Relaxed surfaces of PtAsSb (Pnma)

Miller indices refer to the conventional cell with roughly a = 12.7 Å, b = 4.0 Å, c = 5.2 Å. A slab's termination, or an adsorbate's site, needn't be the most stable one. Unless it was free, the lattice is the bulk crystal's, which may come from another functional.

A (011) slab with As4 beyond the crystal's formula (16 As, 12 Pt and 12 Sb atoms), relaxed in r2SCAN:
40
Lattice="6.5489 0 0 0 12.7508 0 0 0 24.6144" pbc="T T F"
As 2.283 2.99 7.409
As 6.356 3.28 7.44
As 4.07 8.852 8.123
As 0.8 10.302 8.105
Sb 5.401 1.032 8.738
Sb 2.154 5.379 8.781
Pt 1.81 8.167 8.798
Pt 5.095 10.979 8.801
Sb 5.895 7.247 9.226
Sb 2.621 11.873 9.244
Pt 2.946 1.827 9.561
Pt 6.285 4.568 9.611
As 0.583 2.314 10.347
As 3.878 4.035 10.295
As 1.745 8.759 11.18
As 5.019 10.375 11.173
Pt 5.95 8.127 11.805
Pt 2.68 11.007 11.827
Sb 3.039 0.898 12.084
Sb 6.302 5.498 12.111
Sb 3.521 7.273 12.53
Sb 0.258 11.873 12.504
Pt 0.61 1.751 12.809
Pt 3.88 4.632 12.788
As 4.816 2.384 13.434
As 1.541 4 13.441
As 5.977 8.689 14.268
As 2.682 10.411 14.319
Pt 0.275 10.944 15.003
Pt 3.614 8.202 15.054
Sb 0.665 0.872 15.388
Sb 3.939 5.498 15.37
Pt 4.75 1.791 15.816
Pt 1.465 4.604 15.813
Sb 4.406 11.754 15.833
Sb 1.159 7.407 15.876
As 2.49 2.477 16.492
As 5.76 3.927 16.51
As 4.277 9.365 17.206
As 0.204 9.655 17.174

A (011) slab with As6 beyond the crystal's formula (30 As, 24 Pt and 24 Sb atoms), relaxed in r2SCAN:
78
Lattice="6.5489 0 0 0 25.5016 0 0 0 24.6144" pbc="T T F"
As 2.253 3.038 7.442
As 6.321 3.324 7.484
As 1.3 15.941 7.911
As 0.784 23.126 8.043
As 4.063 21.662 8.072
As 3.977 8.795 8.219
As 0.67 10.274 8.185
Sb 5.166 13.652 8.604
Sb 5.384 1.068 8.759
Sb 2.2 18.292 8.782
Pt 1.788 21.007 8.754
Pt 5.085 23.778 8.762
Sb 2.115 5.391 8.855
Pt 1.709 8.156 8.883
Pt 4.99 10.948 8.908
Sb 5.897 20.026 9.178
Sb 2.608 24.669 9.196
Sb 5.811 7.228 9.349
Sb 2.52 11.864 9.283
Pt 2.805 14.578 9.53
Pt 2.928 1.856 9.582
Pt 6.32 17.337 9.581
Pt 6.259 4.568 9.687
As 0.368 14.989 10.224
As 3.898 16.774 10.154
As 0.567 2.312 10.386
As 3.855 4.046 10.355
As 1.755 21.541 11.138
As 5.021 23.143 11.134
As 1.692 8.756 11.262
As 4.979 10.337 11.26
Pt 5.971 20.889 11.768
Pt 2.674 23.778 11.772
Pt 5.907 8.124 11.934
Pt 2.636 11.004 11.865
Sb 3.052 13.645 12.029
Sb 6.339 18.26 12.041
Sb 3.04 0.899 12.091
Sb 6.29 5.485 12.187
Sb 3.544 20.016 12.427
Sb 0.246 24.603 12.524
Sb 3.495 7.242 12.574
Sb 0.234 11.857 12.585
Pt 0.65 14.498 12.75
Pt 3.928 17.377 12.68
Pt 0.612 1.724 12.843
Pt 3.863 4.613 12.846
As 4.856 15.165 13.355
As 1.594 16.745 13.353
As 4.813 2.359 13.48
As 1.531 3.961 13.477
As 2.719 23.189 14.228
As 5.979 21.455 14.26
As 2.918 10.513 14.39
As 5.937 8.728 14.46
Pt 3.575 20.934 14.928
Pt 3.514 8.164 15.034
Pt 0.358 23.645 15.033
Pt 0.481 10.924 15.084
Sb 0.765 13.638 15.331
Sb 4.023 18.274 15.266
Sb 0.678 0.832 15.419
Sb 3.938 5.476 15.437
Pt 4.844 14.553 15.706
Pt 1.576 17.346 15.731
Sb 1.085 7.21 15.832
Sb 1.171 20.111 15.759
Pt 4.749 1.723 15.852
Pt 1.498 4.494 15.86
Sb 4.451 24.434 15.856
Sb 4.669 11.85 16.011
As 2.615 15.228 16.43
As 5.858 16.707 16.396
As 5.771 3.84 16.542
As 2.502 2.375 16.572
As 1.985 9.56 16.704
As 3.514 22.177 17.131
As 1.032 22.463 17.173

A (011) slab with As6Sb14 beyond the crystal's formula (30 As, 24 Pt and 38 Sb atoms), relaxed in r2SCAN:
92
Lattice="12.7508 0 0 0 13.0979 0 0 0 27.3145" pbc="T T F"
Sb 7.223 4.165 7.326
Sb 7.207 10.669 7.312
Sb 12.001 1.068 7.369
Sb 7.121 1.3 7.558
Sb 7.176 7.815 7.585
Sb 12.516 3.875 7.843
Sb 12.466 10.572 7.768
As 5.015 2.932 8.241
As 5.021 9.429 8.252
As 1.304 12.698 8.278
As 10.378 8.147 9.307
As 8.69 11.416 9.422
As 10.403 1.58 9.495
As 8.709 4.879 9.451
Sb 5.402 0.288 9.993
Pt 8.112 0.699 10.036
Pt 10.953 3.948 10.111
Sb 5.456 6.837 10.056
Pt 8.151 7.268 10.078
Pt 10.929 10.482 10.124
Sb 0.84 10.073 10.271
Sb 0.876 3.619 10.383
Sb 11.8 6.416 10.727
Pt 4.688 2.73 10.819
Sb 7.32 3.072 10.816
Pt 4.719 9.281 10.819
Sb 7.353 9.633 10.836
Pt 1.658 12.517 10.837
Sb 11.763 12.876 10.841
Pt 1.723 5.994 11.043
As 2.445 1.75 11.478
As 4.005 5.111 11.51
As 2.476 8.315 11.457
As 3.982 11.655 11.476
As 8.743 0.683 12.562
As 10.323 3.991 12.587
As 8.77 7.245 12.562
As 10.328 10.524 12.609
Pt 8.137 3.041 13.323
Pt 10.975 6.325 13.314
Pt 8.157 9.594 13.349
Sb 5.438 2.679 13.399
Sb 5.459 9.231 13.401
Sb 0.918 12.496 13.416
Pt 10.949 12.882 13.364
Sb 0.869 5.966 13.533
Sb 11.882 2.204 13.782
Sb 7.313 5.49 13.915
Sb 11.833 8.772 13.898
Sb 7.292 12.037 13.914
Pt 1.776 1.844 14
Pt 4.614 5.128 13.992
Pt 1.802 8.385 13.951
Pt 4.593 11.673 13.966
As 2.428 4.178 14.727
As 2.423 10.743 14.706
As 3.981 0.925 14.753
As 4.008 7.487 14.752
As 8.746 3.059 15.805
As 10.306 6.42 15.836
As 8.769 9.613 15.838
As 10.275 12.952 15.857
Pt 11.027 2.175 16.271
Sb 5.431 5.097 16.498
Pt 8.063 5.439 16.496
Sb 0.988 8.391 16.473
Pt 11.093 8.75 16.477
Sb 5.398 11.634 16.479
Pt 8.032 11.986 16.495
Sb 0.951 1.753 16.588
Sb 11.875 4.55 16.932
Sb 11.911 11.194 17.043
Pt 4.6 0.901 17.237
Pt 1.798 4.222 17.204
Pt 1.822 10.785 17.19
Sb 7.295 1.333 17.258
Pt 4.639 7.47 17.278
Sb 7.349 7.881 17.322
As 2.347 6.589 17.819
As 4.042 3.29 17.864
As 4.06 9.851 17.892
As 2.373 0.022 18.007
As 11.447 8.569 19.037
As 7.736 5.238 19.073
As 7.73 11.839 19.062
Sb 0.235 4.295 19.472
Sb 0.285 10.696 19.546
Sb 5.575 0.355 19.73
Sb 5.63 6.87 19.756
Sb 0.75 7.102 19.946
Sb 5.528 4.004 19.988
Sb 5.544 10.598 20.002

A (011) slab with As4 beyond the crystal's formula (36 As, 32 Pt and 32 Sb atoms), relaxed in r2SCAN:
100
Lattice="6.5489 0 0 0 25.5016 0 0 0 27.7842" pbc="T T F"
As 2.285 3.026 7.426
As 6.356 3.31 7.47
As 4.038 21.621 8.09
As 0.784 23.102 8.093
As 4.02 8.78 8.217
As 0.72 10.268 8.194
Sb 1.99 18.202 8.692
Sb 5.404 1.059 8.756
Sb 5.247 13.657 8.764
Pt 1.809 20.947 8.825
Pt 5.072 23.773 8.76
Sb 2.146 5.376 8.851
Pt 1.753 8.13 8.875
Pt 5.043 10.925 8.939
Sb 5.873 20.03 9.222
Sb 2.6 24.665 9.218
Sb 5.844 7.22 9.345
Sb 2.561 11.84 9.335
Pt 2.948 1.847 9.581
Pt 6.205 17.385 9.65
Pt 6.287 4.561 9.679
Pt 2.918 14.488 9.697
As 3.781 16.777 10.14
As 0.502 15.103 10.159
As 0.589 2.316 10.38
As 3.884 4.031 10.354
As 4.99 23.138 11.119
As 1.686 8.742 11.247
As 1.705 21.56 11.151
As 4.946 10.321 11.273
Pt 5.921 20.907 11.792
Pt 2.652 23.773 11.801
Pt 5.896 8.116 11.939
Pt 2.611 10.969 11.922
Sb 3.054 0.918 12.087
Sb 3.047 13.626 12.126
Sb 6.322 18.259 12.07
Sb 6.315 5.462 12.176
Sb 3.492 20.025 12.414
Sb 0.226 24.633 12.446
Sb 0.189 11.862 12.527
Sb 3.476 7.24 12.572
Pt 0.625 14.515 12.706
Pt 3.895 17.375 12.678
Pt 0.611 1.754 12.827
Pt 3.879 4.603 12.836
As 4.821 15.169 13.386
As 1.544 16.728 13.371
As 4.789 2.372 13.507
As 1.522 3.97 13.525
As 5.86 21.532 14.26
As 2.592 23.129 14.277
As 5.838 8.774 14.413
As 2.56 10.332 14.398
Pt 3.502 20.899 14.948
Pt 0.222 23.747 14.957
Pt 3.486 8.127 15.106
Pt 0.208 10.987 15.078
Sb 3.905 18.262 15.212
Sb 0.607 0.868 15.339
Sb 0.643 13.639 15.258
Sb 3.889 5.477 15.37
Sb 1.067 20.04 15.608
Sb 1.059 7.242 15.714
Sb 4.334 11.876 15.658
Sb 4.328 24.583 15.697
Pt 1.486 17.385 15.845
Pt 4.77 14.532 15.862
Pt 4.729 1.728 15.983
Pt 1.46 4.595 15.992
As 2.436 15.181 16.511
As 5.695 16.759 16.537
As 5.676 3.942 16.633
As 2.392 2.364 16.665
As 3.498 21.47 17.43
As 0.243 23.186 17.404
As 3.601 8.725 17.644
As 0.33 10.399 17.625
Pt 1.177 8.116 18.134
Pt 4.463 11.014 18.087
Pt 1.094 20.94 18.105
Pt 4.434 23.655 18.204
Sb 4.82 13.662 18.449
Sb 1.537 18.281 18.439
Sb 4.782 0.837 18.566
Sb 1.508 5.472 18.563
Pt 2.338 14.577 18.845
Pt 5.629 17.372 18.909
Sb 5.235 20.125 18.933
Pt 2.309 1.729 19.024
Pt 5.573 4.554 18.96
Sb 2.134 11.845 19.02
Sb 1.977 24.443 19.028
Sb 5.391 7.3 19.092
As 0.113 15.233 19.59
As 3.362 16.721 19.567
As 0.048 2.4 19.691
As 3.344 3.881 19.694
As 1.025 22.192 20.314
As 5.097 22.476 20.358

A (011) slab (16 As, 16 Pt and 16 Sb atoms), relaxed in r2SCAN:
48
Lattice="6.5489 0 0 0 12.7508 0 0 0 26.134" pbc="T T F"
As 3.981 8.799 7.364
As 0.707 10.328 7.364
Sb 5.248 0.927 7.946
Sb 1.974 5.449 7.946
Pt 1.752 8.171 8.085
Pt 5.026 10.955 8.085
Sb 5.821 7.254 8.492
Sb 2.546 11.872 8.492
Pt 2.922 1.748 8.892
Pt 6.197 4.627 8.892
As 0.505 2.347 9.358
As 3.779 4.028 9.358
As 1.659 8.779 10.414
As 4.934 10.347 10.414
Pt 5.873 8.137 11.081
Pt 2.599 10.989 11.081
Sb 3.049 0.879 11.312
Sb 6.324 5.496 11.312
Sb 3.452 7.256 11.69
Sb 0.177 11.87 11.69
Pt 0.629 1.76 11.902
Pt 3.904 4.616 11.902
As 4.829 2.408 12.58
As 1.555 3.967 12.58
As 5.827 8.784 13.554
As 2.552 10.342 13.554
Pt 3.477 8.135 14.232
Pt 0.203 10.991 14.232
Sb 0.655 0.881 14.444
Sb 3.93 5.495 14.444
Sb 1.058 7.255 14.822
Sb 4.332 11.871 14.822
Pt 4.783 1.762 15.053
Pt 1.508 4.613 15.053
As 2.448 2.403 15.72
As 5.722 3.972 15.72
As 3.602 8.723 16.776
As 0.328 10.403 16.776
Pt 1.185 8.123 17.242
Pt 4.459 11.003 17.242
Sb 4.835 0.879 17.642
Sb 1.561 5.496 17.642
Pt 2.355 1.796 18.049
Pt 5.63 4.58 18.049
Sb 5.408 7.302 18.188
Sb 2.133 11.824 18.188
As 0.126 2.423 18.77
As 3.4 3.952 18.77

A (011) slab with Sb10 beyond the crystal's formula (24 As, 24 Pt and 34 Sb atoms), relaxed in r2SCAN:
82
Lattice="6.5489 0 0 0 25.5016 0 0 0 29.7734" pbc="T T F"
Sb 5.773 5.288 9.715
Sb 2.863 11.111 9.658
Sb 2.525 0.98 9.758
Sb 2.881 13.957 9.776
Sb 6.141 18.08 9.886
Sb 3.602 7.157 10.221
Sb 0.048 11.946 10.238
Sb 0.33 24.642 10.287
Sb 3.978 20.104 10.393
Pt 0.254 1.777 10.82
Pt 3.515 4.521 10.818
Pt 0.552 14.52 10.825
Pt 3.844 17.443 10.931
As 1.089 4.066 11.238
As 4.377 2.239 11.261
As 4.693 15.149 11.324
As 1.426 16.841 11.37
As 5.842 8.77 11.932
As 2.519 23.089 12.095
As 2.529 10.35 12.18
As 5.75 21.479 12.215
Pt 3.515 8.136 12.777
Pt 0.165 10.985 12.809
Pt 0.18 23.708 12.863
Pt 3.434 20.933 13.002
Sb 0.546 0.827 13.189
Sb 3.836 5.532 13.155
Sb 0.64 13.599 13.236
Sb 1 7.295 13.35
Sb 4.3 11.868 13.449
Sb 3.874 18.309 13.355
Sb 0.988 20.007 13.517
Sb 4.246 24.574 13.455
Pt 4.663 1.726 13.748
Pt 1.41 4.626 13.713
Pt 4.748 14.505 13.809
Pt 1.455 17.378 13.869
As 2.323 2.429 14.449
As 5.617 3.921 14.374
As 2.385 15.177 14.508
As 5.641 16.704 14.535
As 3.383 8.798 15.238
As 0.09 10.325 15.266
As 0.152 23.073 15.324
As 3.407 21.581 15.399
Pt 1.02 8.124 15.905
Pt 4.276 10.996 15.964
Pt 4.361 23.776 16.025
Pt 1.066 20.876 16.06
Sb 4.778 0.928 16.318
Sb 1.487 5.495 16.257
Sb 4.724 13.634 16.324
Sb 5.15 7.192 16.419
Sb 1.475 18.207 16.423
Sb 1.836 11.902 16.537
Sb 5.188 19.97 16.619
Sb 1.929 24.675 16.584
Pt 5.59 4.569 16.772
Pt 2.295 1.793 16.911
Pt 2.31 14.517 16.965
Pt 5.509 17.366 16.996
As 3.274 4.023 17.559
As 6.495 15.152 17.593
As 6.505 2.413 17.679
As 3.183 16.731 17.841
As 1.049 8.661 18.403
As 4.331 10.353 18.449
As 1.386 21.436 18.535
As 4.647 23.262 18.513
Pt 5.18 8.059 18.842
Pt 1.923 10.982 18.948
Pt 5.51 20.98 18.955
Pt 2.221 23.724 18.953
Sb 5.046 5.397 19.38
Sb 2.145 0.859 19.487
Sb 2.427 13.555 19.536
Sb 5.422 18.344 19.552
Sb 2.884 7.421 19.887
Sb 6.143 11.545 19.998
Sb 6.5 24.522 20.016
Sb 6.161 14.391 20.115
Sb 3.251 20.213 20.058
